Relaxed point defects in HgCdTeSe (R3m)

Each is one defect in a periodic cell, named by the atoms that it adds and removes. Nearby atoms may have rearranged, and its site needn't be the most stable one. Unless it was free, the lattice is the bulk crystal's, which may come from another functional.

One Se vacancy (Cd12Hg12Se11Te12, charge -2), relaxed in r2SCAN+rVV10:
47
Lattice="-8.9473 2.5829 -7.2853 -2.2368 -9.04 -7.2853 -11.1841 1.2914 7.2853" pbc="T T T"
Hg -10.85 -6.288 -12.649
Cd -11.288 -3.859 -11.464
Te -11.17 -3.794 -8.516
Te -15.695 -3.915 -8.364
Te -6.736 -3.88 -8.382
Te -4.014 -7.968 -8.163
Te -8.918 0.538 -8.158
Hg -10.98 -1.171 -7.566
Hg -4.568 -5.352 -7.468
Hg -6.934 -1.261 -7.477
Hg -9.036 -5.202 -7.39
Hg -18.01 -5.137 -7.311
Hg -13.361 -5 -7.286
Se -11.21 -1.352 -4.761
Se -13.484 2.583 -4.766
Se -8.982 -5.19 -4.684
Se -4.582 -5.115 -4.744
Se -6.722 -1.421 -4.749
Se -15.655 -1.29 -4.667
Se -17.789 -5.198 -4.601
Se -13.386 -5.183 -4.619
Se -20.106 -1.17 -4.589
Cd -6.733 1.171 -4.154
Cd -4.487 -2.592 -3.952
Cd -6.72 -6.464 -3.927
Cd -17.925 -2.598 -3.945
Cd -13.433 -2.611 -3.876
Cd -8.954 -2.601 -3.918
Cd -15.692 1.296 -3.88
Cd -15.61 -6.471 -3.694
Cd -11.151 -6.433 -3.727
Cd -11.703 0.988 -3.699
Te -6.647 1.275 -1.222
Te -9.011 -2.597 -1.071
Te -4.471 -2.58 -1.096
Te -13.445 -2.56 -1.032
Te -15.66 1.27 -1.036
Te -11.063 1.372 -1.015
Te -11.42 -6.588 -0.898
Hg -4.279 0.117 -0.291
Hg -6.729 -3.881 -0.086
Hg -11.233 -3.984 -0.007
Hg -13.367 0.041 -0.011
Hg -8.798 -0.03 -0.009
Se -13.4 0.019 2.669
Se -8.945 0.045 2.664
Cd -11.174 -1.221 3.593

One Se vacancy (Cd12Hg12Se11Te12, charge -1, atomic moments summing to 0.5 μB), loosely relaxed in r2SCAN+rVV10:
47
Lattice="-8.9473 2.5829 -7.2853 -2.2368 -9.04 -7.2853 -11.1841 1.2914 7.2853" pbc="T T T"
Hg -10.759 -6.222 -12.75
Cd -11.218 -3.782 -11.352
Te -11.182 -3.825 -8.463
Te -15.7 -3.912 -8.371
Te -6.733 -3.882 -8.361
Te -4.019 -7.988 -8.147
Te -8.931 0.528 -8.147
Hg -11.01 -1.169 -7.589
Hg -9.014 -5.197 -7.359
Hg -18.01 -5.151 -7.35
Hg -13.411 -5.039 -7.276
Se -4.539 -5.149 -4.755
Se -11.217 -1.357 -4.784
Se -6.732 -1.357 -4.756
Se -13.499 2.59 -4.788
Se -8.967 -5.175 -4.663
Se -15.662 -1.292 -4.658
Se -17.777 -5.185 -4.621
Se -13.393 -5.188 -4.613
Se -20.092 -1.175 -4.616
Cd -6.638 1.209 -4.059
Cd -4.511 -2.603 -3.952
Cd -6.707 -6.467 -3.927
Cd -17.918 -2.594 -3.917
Cd -13.434 -2.611 -3.88
Cd -8.956 -2.575 -3.923
Cd -15.696 1.299 -3.885
Cd -15.604 -6.486 -3.688
Cd -11.151 -6.435 -3.744
Cd -11.749 0.97 -3.716
Te -6.678 1.276 -1.176
Te -9.004 -2.607 -1.082
Te -4.502 -2.596 -1.106
Te -13.45 -2.55 -1.038
Te -15.653 1.258 -1.044
Te -11.075 1.361 -1.04
Te -11.418 -6.589 -0.91
Hg -4.289 0.095 -0.31
Hg -15.734 -4.068 -0.219
Hg -18.11 0.039 -0.222
Hg -11.238 -3.978 -0.056
Hg -6.746 -3.895 -0.064
Hg -8.847 -0.058 -0.001
Hg -13.361 0.045 0.006
Se -13.417 0.007 2.684
Se -8.959 0.042 2.667
Cd -11.184 -1.221 3.597

One Te vacancy (Cd12Hg12Se12Te11, charge -2), relaxed in r2SCAN+rVV10:
47
Lattice="-8.9473 2.5829 -7.2853 -2.2368 -9.04 -7.2853 -11.1841 1.2914 7.2853" pbc="T T T"
Se -11.077 -6.407 -11.796
Cd -11.098 -3.768 -11.128
Te -6.782 -3.928 -8.263
Te -11.389 -3.769 -8.267
Te -8.91 0.139 -8.311
Te -3.981 -7.892 -8.201
Te -16.12 -3.825 -8.233
Hg -9.193 -5.219 -7.377
Hg -13.809 -5.123 -7.402
Hg -18.747 -4.897 -7.356
Hg -21.468 -5.05 -7.206
Hg -11.104 -1.181 -7.2
Se -20.116 -1.334 -4.851
Se -13.502 -5.056 -4.687
Se -4.484 -5.17 -4.639
Se -8.942 -5.089 -4.646
Se -6.703 -1.252 -4.629
Se -15.699 -1.241 -4.611
Se -17.829 -5.162 -4.539
Se -11.175 -1.239 -4.531
Se -13.359 2.608 -4.514
Cd -11.235 -6.333 -4.012
Cd -4.482 -2.588 -3.895
Cd -15.639 -6.459 -3.759
Cd -6.718 -6.402 -3.784
Cd -17.989 -2.563 -3.843
Cd -6.614 1.316 -3.751
Cd -11.077 1.351 -3.761
Cd -13.49 -2.49 -3.729
Cd -8.897 -2.509 -3.709
Cd -15.646 1.294 -3.746
Hg -11.451 -5.107 -1.458
Te -4.476 -2.546 -1.004
Te -13.214 -2.698 -0.934
Te -9.264 -2.721 -0.911
Te -6.545 1.174 -0.886
Te -11.102 1.296 -0.919
Te -15.584 1.46 -0.916
Hg -15.62 -3.901 -0.199
Hg -6.821 -3.734 -0.093
Hg -17.836 0.006 -0.14
Hg -13.461 -0.092 -0.037
Hg -8.854 -0.15 0.06
Hg -4.117 0.054 0.091
Se -13.396 -0.004 2.711
Se -8.945 0.069 2.803
Cd -11.196 -1.448 3.387

One Te vacancy (Cd12Hg12Se12Te11, charge -1, atomic moments summing to 0.6 μB), relaxed in r2SCAN+rVV10:
47
Lattice="-8.9473 2.5829 -7.2853 -2.2368 -9.04 -7.2853 -11.1841 1.2914 7.2853" pbc="T T T"
Se -11.088 -6.398 -11.904
Cd -11.158 -3.828 -11.093
Te -4.13 -7.849 -8.264
Te -6.746 -3.899 -8.254
Te -8.862 0.332 -8.258
Te -16.012 -3.882 -8.25
Te -11.301 -3.751 -8.237
Hg -9.096 -5.255 -7.417
Hg -13.673 -5.111 -7.368
Hg -18.715 -4.819 -7.41
Hg -11.055 -1.121 -7.257
Se -4.484 -5.186 -4.652
Se -17.896 -5.153 -4.637
Se -8.964 -5.167 -4.647
Se -13.469 -5.127 -4.622
Se -20.123 -1.29 -4.647
Se -15.66 -1.283 -4.574
Se -6.742 -1.289 -4.642
Se -11.164 -1.249 -4.576
Se -13.374 2.591 -4.568
Cd -11.229 -6.471 -4.395
Cd -4.515 -2.603 -3.915
Cd -11.081 1.352 -3.861
Cd -15.711 -6.479 -3.819
Cd -6.702 -6.44 -3.8
Cd -17.937 -2.598 -3.815
Cd -8.946 -2.575 -3.791
Cd -13.425 -2.53 -3.752
Cd -6.666 1.294 -3.804
Cd -15.612 1.275 -3.74
Te -9.15 -2.88 -0.957
Te -4.462 -2.566 -1.038
Te -11.141 1.307 -1.009
Te -13.201 -2.7 -0.947
Te -6.653 1.123 -0.948
Te -15.637 1.513 -0.932
Hg -15.603 -3.888 -0.151
Hg -11.284 -4.8 -0.126
Hg -9.006 -0.244 -0.058
Hg -13.484 -0.06 -0.076
Hg -17.878 0.042 -0.135
Hg -12.629 -7.313 -0.041
Hg -6.696 -3.85 -0.004
Hg -4.24 0.038 0.041
Se -13.441 -0.011 2.661
Se -8.937 -0.046 2.681
Cd -11.229 -1.321 3.471

One Hg vacancy (Cd12Hg11Se12Te12, charge -2), relaxed in r2SCAN+rVV10:
47
Lattice="-8.9473 2.5829 -7.2853 -2.2368 -9.04 -7.2853 -11.1841 1.2914 7.2853" pbc="T T T"
Se -11.166 -6.445 -12.109
Cd -11.185 -3.984 -11.176
Te -15.676 -3.921 -8.318
Te -6.682 -3.858 -8.281
Te -11.187 -3.791 -8.311
Te -4.051 -8.019 -8.205
Te -8.969 0.502 -8.209
Hg -4.51 -5.413 -7.435
Hg -18.044 -5.098 -7.356
Hg -6.953 -1.204 -7.424
Hg -11.018 -1.138 -7.409
Hg -8.979 -5.181 -7.329
Hg -13.399 -5.154 -7.233
Se -4.454 -5.186 -4.675
Se -11.178 -1.255 -4.66
Se -6.721 -1.264 -4.67
Se -13.385 2.57 -4.657
Se -17.881 -5.186 -4.607
Se -13.413 -5.175 -4.564
Se -8.941 -5.162 -4.608
Se -20.139 -1.278 -4.607
Se -15.664 -1.298 -4.612
Cd -6.68 -6.47 -3.893
Cd -13.394 -2.571 -3.864
Cd -8.947 -2.55 -3.887
Cd -4.505 -2.602 -3.905
Cd -15.63 1.304 -3.86
Cd -6.806 1.349 -3.894
Cd -11.065 1.358 -3.899
Cd -17.927 -2.607 -3.849
Cd -15.692 -6.467 -3.69
Cd -11.143 -6.434 -3.688
Te -13.428 -2.592 -1.02
Te -8.999 -2.582 -1.028
Te -4.497 -2.588 -1.05
Te -15.679 1.284 -1.017
Te -11.153 1.307 -1.027
Te -6.643 1.251 -1.028
Te -11.485 -6.639 -0.907
Hg -11.204 -4.05 -0.066
Hg -4.263 0.08 -0.117
Hg -6.745 -3.897 -0.026
Hg -13.434 -0.004 0.012
Hg -8.924 0.004 0.048
Se -13.419 -0.005 2.691
Se -8.946 0.01 2.719
Cd -11.197 -1.322 3.59

One Cd vacancy (Cd11Hg12Se12Te12, charge -2), relaxed in r2SCAN+rVV10:
47
Lattice="-8.9473 2.5829 -7.2853 -2.2368 -9.04 -7.2853 -11.1841 1.2914 7.2853" pbc="T T T"
Se -11.198 -6.468 -11.928
Cd -11.183 -3.895 -11.123
Te -4.458 -7.796 -8.318
Te -15.633 -3.937 -8.332
Te -11.191 -3.933 -8.287
Te -6.726 -3.881 -8.324
Te -8.981 0.032 -8.321
Hg -18.066 -5.043 -7.335
Hg -11.194 -1.336 -7.278
Hg -13.46 -5.18 -7.073
Hg -8.94 -5.166 -7.106
Se -20.14 -1.318 -4.65
Se -17.915 -5.165 -4.642
Se -4.434 -5.157 -4.644
Se -15.657 -1.291 -4.647
Se -11.185 -1.321 -4.594
Se -6.68 -1.268 -4.642
Se -13.448 2.598 -4.595
Se -13.305 -5.247 -4.48
Se -9.007 -5.202 -4.503
Cd -15.61 -6.383 -3.907
Cd -6.734 -6.378 -3.911
Cd -13.466 -2.68 -3.907
Cd -17.891 -2.583 -3.881
Cd -8.892 -2.644 -3.913
Cd -4.445 -2.572 -3.876
Cd -15.763 1.301 -3.903
Cd -11.227 1.268 -3.878
Cd -6.725 1.298 -3.842
Te -11.176 -6.463 -1.435
Te -13.37 -2.565 -1.04
Te -4.487 -2.585 -1.028
Te -8.992 -2.544 -1.047
Te -15.619 1.334 -1.038
Te -11.127 1.322 -1.032
Te -6.767 1.311 -1.006
Hg -11.182 -4.09 -0.062
Hg -15.63 -3.889 -0.075
Hg -6.786 -3.921 -0.073
Hg -17.89 0.035 -0.069
Hg -13.23 -7.645 -0.044
Hg -13.39 0.023 0.006
Hg -4.518 0.021 0.006
Hg -8.978 -0.043 0.207
Se -13.386 0.015 2.692
Se -8.961 0.132 2.8
Cd -11.093 -1.3 3.375

One interstitial Se atom (Cd12Hg12Se13Te12, charge -2), relaxed in r2SCAN+rVV10:
49
Lattice="-8.9473 2.5829 -7.2853 -2.2368 -9.04 -7.2853 -11.1841 1.2914 7.2853" pbc="T T T"
Se -11.261 -6.503 -11.8
Cd -10.794 -3.969 -11.13
Te -4.47 -7.7 -8.364
Te -15.605 -3.868 -8.37
Te -6.679 -3.856 -8.439
Te -8.9 -0.02 -8.365
Te -8.892 -7.498 -8.261
Te -10.936 -3.955 -8.258
Hg -17.911 -5.141 -7.414
Hg -13.306 -5.115 -7.411
Hg -11.181 -1.33 -7.38
Hg -4.51 -5.13 -7.151
Hg -9.097 2.494 -7.152
Hg -6.699 -1.347 -7.146
Hg -8.932 -5.162 -6.637
Se -6.88 -3.971 -4.981
Se -15.411 -1.143 -4.76
Se -13.669 -5.167 -4.719
Se -17.816 -4.929 -4.725
Se -19.895 -1.338 -4.727
Se -11.097 -1.331 -4.676
Se -13.411 2.679 -4.676
Se -3.989 -5.34 -4.557
Se -6.622 -0.784 -4.553
Se -9.613 -5.555 -4.127
Cd -4.643 -2.678 -4.042
Cd -15.84 -6.512 -3.918
Cd -6.806 -6.338 -3.91
Cd -8.899 -2.737 -3.906
Cd -13.321 -2.617 -3.923
Cd -17.566 -2.385 -3.895
Cd -11.288 1.231 -3.877
Cd -15.64 1.404 -3.92
Cd -11.806 -6.811 -3.809
Cd -6.594 1.678 -3.849
Te -4.398 -2.539 -1.166
Te -13.423 -2.597 -1.097
Te -8.911 -2.542 -1.082
Te -15.677 1.301 -1.095
Te -11.193 1.287 -1.052
Te -11.34 -6.546 -0.958
Hg -6.635 -3.837 -0.165
Hg -11.172 -3.898 -0.133
Hg -4.507 0.02 -0.096
Hg -8.845 0.072 -0.124
Hg -13.455 -0.015 -0.045
Se -9.076 -0.209 2.568
Se -13.503 -0.044 2.628
Cd -11.326 -1.418 3.365

One interstitial Se atom (Cd12Hg12Se13Te12, charge -1, atomic moments summing to 0.7 μB), loosely relaxed in r2SCAN+rVV10:
49
Lattice="-8.9473 2.5829 -7.2853 -2.2368 -9.04 -7.2853 -11.1841 1.2914 7.2853" pbc="T T T"
Se -11.195 -6.461 -11.787
Cd -10.905 -3.893 -11.113
Te -6.76 -3.909 -8.572
Te -15.674 -3.842 -8.358
Te -4.447 -7.69 -8.33
Te -8.878 0.002 -8.332
Te -8.898 -7.544 -8.227
Te -10.986 -3.93 -8.22
Hg -17.98 -5.155 -7.372
Hg -13.391 -5.072 -7.448
Hg -4.568 -5.054 -7.308
Hg -6.673 -1.443 -7.302
Hg -11.149 -1.298 -7.332
Hg -9.063 2.52 -7.14
Hg -9.35 -5.399 -6.484
Se -7.292 -4.22 -5.298
Se -15.366 -1.121 -4.77
Se -13.645 -5.129 -4.733
Se -17.839 -4.976 -4.703
Se -19.94 -1.33 -4.697
Se -4.112 -5.196 -4.619
Se -11.074 -1.294 -4.647
Se -6.565 -0.973 -4.616
Se -13.368 2.679 -4.643
Cd -11.794 -6.804 -3.95
Cd -4.496 -2.596 -4.026
Cd -17.533 -2.371 -3.987
Cd -15.801 -6.472 -3.882
Cd -6.602 -6.358 -3.885
Cd -13.292 -2.603 -3.894
Cd -8.816 -2.559 -3.887
Cd -11.231 1.263 -3.852
Cd -15.612 1.417 -3.888
Se -9.556 -5.509 -3.757
Cd -6.591 1.537 -3.839
Te -4.357 -2.515 -1.155
Te -13.4 -2.572 -1.074
Te -8.917 -2.612 -1.071
Te -15.648 1.299 -1.071
Te -11.339 -6.537 -1.041
Te -11.141 1.316 -1.038
Hg -6.583 -3.811 -0.16
Hg -8.845 -0.02 -0.167
Hg -11.206 -3.94 -0.079
Hg -13.4 0.017 -0.06
Hg -4.471 0.033 -0.043
Se -9.025 -0.202 2.551
Se -13.403 0.014 2.622
Cd -11.267 -1.396 3.402

One interstitial Te atom (Cd12Hg12Se12Te13, charge -2), loosely relaxed in r2SCAN+rVV10:
49
Lattice="-8.9473 2.5829 -7.2853 -2.2368 -9.04 -7.2853 -11.1841 1.2914 7.2853" pbc="T T T"
Se -11.128 -6.181 -11.935
Cd -11.195 -3.318 -11.093
Te -4.46 -8.138 -8.331
Te -11.334 -3.965 -8.261
Te -15.741 -3.778 -8.262
Te -8.869 -7.623 -8.212
Te -8.775 -0.387 -8.15
Te -6.661 -3.737 -8.118
Hg -4.986 -5.743 -7.17
Hg -13.666 -5.274 -7.203
Hg -17.826 -5.2 -7.177
Hg -8.995 -4.931 -7.229
Hg -8.861 2.199 -7.242
Hg -11.191 -1.414 -6.983
Hg -15.623 -1.275 -6.653
Hg -6.658 -1.087 -6.645
Cd -4.014 -1.896 -4.755
Se -19.936 -1.244 -4.69
Se -13.504 2.447 -4.69
Se -8.931 -5.206 -4.551
Se -4.706 -5.179 -4.647
Se -13.343 -5.022 -4.561
Se -17.937 -5.145 -4.513
Se -10.97 -1.263 -4.336
Se -15.636 -1.371 -4.083
Cd -11.076 1.464 -4.102
Se -6.495 -1.233 -4.049
Cd -6.734 -6.637 -3.851
Cd -11.199 -6.454 -3.877
Cd -15.85 1.306 -3.926
Cd -15.605 -6.267 -3.764
Cd -8.764 -2.705 -3.695
Cd -17.99 -2.635 -3.662
Cd -6.827 1.466 -3.739
Cd -13.189 -2.54 -3.618
Te -2.258 -2.99 -3.05
Te -11.097 1.343 -1.294
Te -11.209 -6.621 -1.057
Te -15.834 1.328 -1.097
Hg -13.437 -0.072 -0.953
Te -4.611 -2.993 -0.864
Te -8.868 -2.793 -0.889
Te -13.617 -2.815 -0.85
Hg -8.896 -0.098 -0.395
Hg -4.646 -0.379 -0.16
Hg -11.267 -4.043 -0.027
Se -13.165 0.956 1.678
Se -8.943 0.108 2.412
Cd -11.353 -0.876 2.711

Se in place of one Hg atom (Cd12Hg11Se13Te12, charge +1, atomic moments summing to 0.6 μB), relaxed in r2SCAN+rVV10:
48
Lattice="-8.9473 2.5829 -7.2853 -2.2368 -9.04 -7.2853 -11.1841 1.2914 7.2853" pbc="T T T"
Se -11.174 -6.442 -11.879
Cd -11.202 -3.934 -11.131
Te -4.526 -7.819 -8.369
Te -9.039 -0.016 -8.372
Te -15.677 -3.859 -8.322
Te -6.73 -3.889 -8.313
Te -11.165 -3.755 -8.294
Hg -9.021 -5.213 -7.333
Hg -4.486 -5.18 -7.267
Hg -13.409 -5.126 -7.324
Hg -15.663 -1.287 -7.264
Hg -6.731 -1.3 -7.27
Hg -17.82 -5.241 -7.194
Hg -11.337 -1.257 -7.086
Se -8.936 -5.158 -4.661
Se -17.909 -5.164 -4.562
Se -13.418 -5.154 -4.629
Se -4.468 -5.182 -4.604
Se -20.137 -1.313 -4.566
Se -15.642 -1.281 -4.602
Se -6.727 -1.271 -4.607
Se -11.177 -1.255 -4.486
Se -13.391 2.576 -4.488
Cd -15.649 -6.46 -3.96
Cd -11.175 -6.451 -3.992
Cd -6.724 -6.434 -3.88
Cd -17.87 -2.572 -3.869
Cd -13.426 -2.591 -3.867
Cd -8.935 -2.603 -3.884
Cd -4.501 -2.592 -3.934
Cd -15.67 1.292 -3.867
Cd -6.776 1.317 -3.857
Cd -11.089 1.352 -3.786
Te -11.019 -6.381 -1.131
Te -4.493 -2.579 -1.076
Te -13.44 -2.596 -1.034
Te -8.96 -2.616 -1.04
Te -6.619 1.246 -1.02
Te -15.68 1.278 -1.034
Te -11.168 1.3 -0.965
Hg -13.43 -0.007 0
Hg -8.915 -0.026 -0.034
Hg -11.225 -3.809 0.085
Hg -4.523 -0.118 0.194
Se -13.433 -0.009 2.67
Se -8.938 -0.004 2.658
Cd -11.181 -1.293 3.32
Se -11.088 1.336 6.676

Te in place of one Cd atom (Cd11Hg12Se12Te13, charge +1, atomic moments summing to 0.6 μB), loosely relaxed in r2SCAN+rVV10:
48
Lattice="-8.9473 2.5829 -7.2853 -2.2368 -9.04 -7.2853 -11.1841 1.2914 7.2853" pbc="T T T"
Se -11.211 -6.473 -11.991
Cd -11.157 -3.944 -11.093
Te -4.534 -7.646 -8.353
Te -8.886 -0.125 -8.359
Te -6.675 -3.862 -8.318
Te -15.637 -3.836 -8.307
Te -11.225 -3.932 -8.248
Hg -17.826 -5.227 -7.351
Hg -8.927 -5.194 -7.388
Hg -11.171 -1.316 -7.301
Hg -13.5 -5.242 -7.219
Hg -6.633 -1.301 -7.215
Se -18.003 -5.132 -4.68
Se -13.701 -5.165 -4.566
Se -4.378 -5.182 -4.58
Se -8.486 -4.967 -4.626
Se -20.134 -1.384 -4.646
Se -15.66 -1.282 -4.628
Se -11.204 -1.335 -4.622
Se -6.654 -1.222 -4.575
Se -13.441 2.521 -4.625
Cd -15.893 -6.564 -3.898
Te -10.956 -5.809 -3.861
Cd -17.859 -2.575 -3.877
Cd -13.462 -2.59 -3.899
Cd -15.706 1.279 -3.909
Cd -11.194 1.25 -3.905
Cd -6.499 -6.602 -3.823
Cd -4.488 -2.614 -3.848
Cd -8.915 -2.418 -3.84
Cd -6.768 1.332 -3.815
Te -11.209 -6.5 -1.163
Te -13.394 -2.575 -1.069
Te -15.628 1.254 -1.075
Te -11.119 1.279 -1.069
Te -8.937 -2.582 -1.027
Te -4.436 -2.562 -1.023
Te -6.789 1.238 -0.977
Hg -0.312 -0.198 -0.081
Hg -11.184 -3.879 -0.036
Hg -6.687 -3.836 -0.003
Hg -13.364 0.02 -0.043
Hg -4.481 0.032 -0.018
Hg -15.608 -3.798 0.06
Hg -9.028 -0.072 0.179
Se -13.463 -0.061 2.629
Se -9.015 -0.063 2.795
Cd -11.266 -1.396 3.359

Hg in place of one Se atom (Cd12Hg13Se11Te12, charge -2), loosely relaxed in r2SCAN+rVV10:
48
Lattice="-8.9473 2.5829 -7.2853 -2.2368 -9.04 -7.2853 -11.1841 1.2914 7.2853" pbc="T T T"
Hg -10.333 -5.958 -13.164
Cd -11.243 -3.847 -11.528
Hg -11.522 -6.653 -10.585
Te -11.154 -3.77 -8.501
Te -15.626 -3.891 -8.355
Te -6.706 -3.875 -8.371
Te -4.01 -7.997 -8.156
Te -8.933 0.531 -8.156
Hg -4.574 -5.398 -7.456
Hg -6.969 -1.266 -7.466
Hg -11.007 -1.159 -7.48
Hg -9.009 -5.203 -7.421
Hg -13.316 -5.142 -7.376
Hg -17.91 -5.122 -7.29
Se -13.385 -5.172 -4.659
Se -8.926 -5.156 -4.725
Se -4.571 -5.133 -4.726
Se -6.739 -1.396 -4.733
Se -11.228 -1.333 -4.694
Se -13.472 2.565 -4.685
Se -17.739 -5.185 -4.592
Se -15.643 -1.284 -4.605
Se -20.062 -1.145 -4.592
Cd -6.727 1.221 -4.249
Cd -6.717 -6.479 -3.913
Cd -11.127 -6.426 -3.935
Cd -17.906 -2.594 -3.92
Cd -13.422 -2.623 -3.863
Cd -8.976 -2.583 -3.913
Cd -15.69 1.313 -3.864
Cd -4.59 -2.645 -3.837
Cd -15.571 -6.467 -3.688
Cd -11.68 0.997 -3.518
Te -6.602 1.263 -1.222
Te -11.204 -6.484 -1.116
Te -8.957 -2.552 -1.071
Te -13.445 -2.633 -1.014
Te -4.504 -2.593 -1.011
Te -15.717 1.291 -1.014
Te -11.396 1.169 -0.69
Hg -4.271 0.096 -0.181
Hg -8.873 0.075 -0.097
Hg -11.159 -3.931 -0.005
Hg -6.756 -3.898 -0.002
Hg -13.72 -0.171 0.245
Se -8.933 0.033 2.623
Se -13.487 -0.038 2.863
Cd -11.147 -1.209 3.597

Hg in place of one Se atom (Cd12Hg13Se11Te12, charge -4), relaxed in r2SCAN+rVV10:
48
Lattice="-8.9473 2.5829 -7.2853 -2.2368 -9.04 -7.2853 -11.1841 1.2914 7.2853" pbc="T T T"
Hg -11.18 -6.447 -13.122
Cd -11.025 -3.99 -11.661
Hg -11.177 -6.444 -10.187
Te -11.175 -3.636 -8.42
Te -15.645 -3.88 -8.331
Te -6.733 -3.892 -8.334
Te -4.149 -7.959 -8.22
Te -8.963 0.393 -8.226
Hg -9.103 -5.255 -7.467
Hg -4.557 -5.362 -7.368
Hg -13.289 -5.203 -7.409
Hg -18.007 -5.108 -7.438
Hg -6.915 -1.265 -7.381
Hg -11.009 -1.186 -7.139
Se -13.412 -5.25 -4.685
Se -8.948 -5.17 -4.713
Se -17.71 -5.124 -4.7
Se -6.752 -1.268 -4.656
Se -19.987 -1.143 -4.697
Se -4.47 -5.213 -4.648
Se -15.636 -1.279 -4.616
Se -11.262 -1.398 -4.468
Se -13.537 2.563 -4.456
Cd -11.057 1.35 -4.385
Cd -6.749 1.476 -4.36
Cd -6.717 -6.444 -3.902
Cd -4.638 -2.676 -3.867
Cd -17.88 -2.582 -3.899
Cd -8.937 -2.601 -3.907
Cd -11.132 -6.425 -3.799
Cd -13.48 -2.714 -3.836
Cd -15.797 1.309 -3.841
Cd -15.641 -6.485 -3.726
Te -8.952 -2.564 -1.051
Te -11.31 1.224 -1.104
Te -6.495 1.178 -1.132
Te -11.445 -6.611 -1.012
Te -13.481 -2.582 -0.987
Te -4.425 -2.554 -1.008
Te -15.678 1.235 -0.991
Hg -11.187 -4.006 -0.147
Hg -8.917 0.139 -0.133
Hg -6.678 -3.849 -0.037
Hg -13.4 0.004 0.207
Hg -4.298 0.094 0.159
Se -9.012 0.056 2.594
Se -13.518 -0.057 2.841
Cd -11.192 -1.252 3.555

Hg in place of one Se atom (Cd12Hg13Se11Te12, charge -1, atomic moments summing to 0.5 μB), relaxed in r2SCAN+rVV10:
48
Lattice="-8.9473 2.5829 -7.2853 -2.2368 -9.04 -7.2853 -11.1841 1.2914 7.2853" pbc="T T T"
Hg -10.366 -5.994 -13.123
Cd -11.171 -3.753 -11.403
Hg -11.52 -6.647 -10.439
Te -11.168 -3.78 -8.456
Te -15.649 -3.891 -8.373
Te -6.711 -3.877 -8.36
Te -4.01 -8 -8.14
Te -8.928 0.529 -8.145
Hg -11.028 -1.122 -7.492
Hg -13.371 -5.165 -7.378
Hg -8.998 -5.194 -7.402
Hg -17.941 -5.13 -7.349
Hg -15.723 -1.331 -7.273
Se -6.74 -1.341 -4.752
Se -13.384 -5.176 -4.667
Se -4.526 -5.165 -4.747
Se -8.916 -5.149 -4.718
Se -11.221 -1.332 -4.722
Se -13.478 2.576 -4.72
Se -17.726 -5.171 -4.631
Se -15.65 -1.287 -4.607
Se -20.047 -1.149 -4.632
Cd -6.598 1.237 -4.12
Cd -6.704 -6.474 -3.922
Cd -11.123 -6.423 -3.926
Cd -4.601 -2.654 -3.863
Cd -17.903 -2.592 -3.905
Cd -13.421 -2.621 -3.881
Cd -8.965 -2.571 -3.925
Cd -15.695 1.312 -3.883
Cd -15.559 -6.462 -3.679
Cd -11.703 0.995 -3.564
Te -6.624 1.26 -1.176
Te -11.255 -6.505 -1.114
Te -8.957 -2.569 -1.088
Te -13.448 -2.606 -1.032
Te -4.534 -2.617 -1.038
Te -15.692 1.28 -1.034
Te -11.422 1.156 -0.734
Hg -15.737 -4.095 -0.211
Hg -18.125 0.037 -0.218
Hg -4.255 0.052 -0.203
Hg -11.176 -3.938 -0.068
Hg -8.924 0.04 -0.1
Hg -13.717 -0.17 0.286
Se -8.939 0.036 2.613
Se -13.486 -0.038 2.891
Cd -11.138 -1.208 3.602

Hg in place of one Se atom (Cd12Hg13Se11Te12, charge -3, atomic moments summing to 0.5 μB), relaxed in r2SCAN+rVV10:
48
Lattice="-8.9473 2.5829 -7.2853 -2.2368 -9.04 -7.2853 -11.1841 1.2914 7.2853" pbc="T T T"
Hg -11.078 -6.385 -13.121
Cd -11.237 -3.94 -11.582
Hg -11.114 -6.424 -10.142
Te -6.75 -3.905 -8.372
Te -11.177 -3.629 -8.411
Te -15.637 -3.888 -8.336
Te -4.088 -7.954 -8.249
Te -8.926 0.438 -8.248
Hg -4.571 -5.36 -7.434
Hg -9.101 -5.258 -7.447
Hg -13.29 -5.157 -7.353
Hg -17.985 -5.08 -7.393
Hg -6.922 -1.286 -7.445
Hg -10.979 -1.129 -7.23
Se -17.814 -5.175 -4.666
Se -13.416 -5.185 -4.65
Se -8.997 -5.196 -4.705
Se -4.562 -5.143 -4.707
Se -6.739 -1.377 -4.714
Se -20.097 -1.214 -4.665
Se -15.665 -1.296 -4.638
Se -11.21 -1.321 -4.539
Se -13.456 2.573 -4.525
Cd -6.797 1.279 -4.303
Cd -11.103 1.334 -4.051
Cd -6.751 -6.437 -3.899
Cd -17.93 -2.603 -3.927
Cd -13.45 -2.617 -3.854
Cd -8.95 -2.63 -3.902
Cd -4.546 -2.619 -3.875
Cd -15.706 1.283 -3.855
Cd -15.657 -6.459 -3.758
Cd -11.184 -6.456 -3.788
Te -8.958 -2.556 -1.053
Te -6.484 1.17 -1.121
Te -11.418 -6.6 -0.986
Te -13.452 -2.609 -1.011
Te -4.432 -2.558 -1.031
Te -11.28 1.236 -0.986
Te -15.693 1.278 -1.012
Hg -11.158 -4.006 -0.107
Hg -6.686 -3.854 -0.061
Hg -8.871 0.11 -0.071
Hg -13.5 -0.048 0.114
Hg -4.228 0.092 0.072
Se -8.962 0.016 2.633
Se -13.464 -0.025 2.766
Cd -11.184 -1.286 3.528
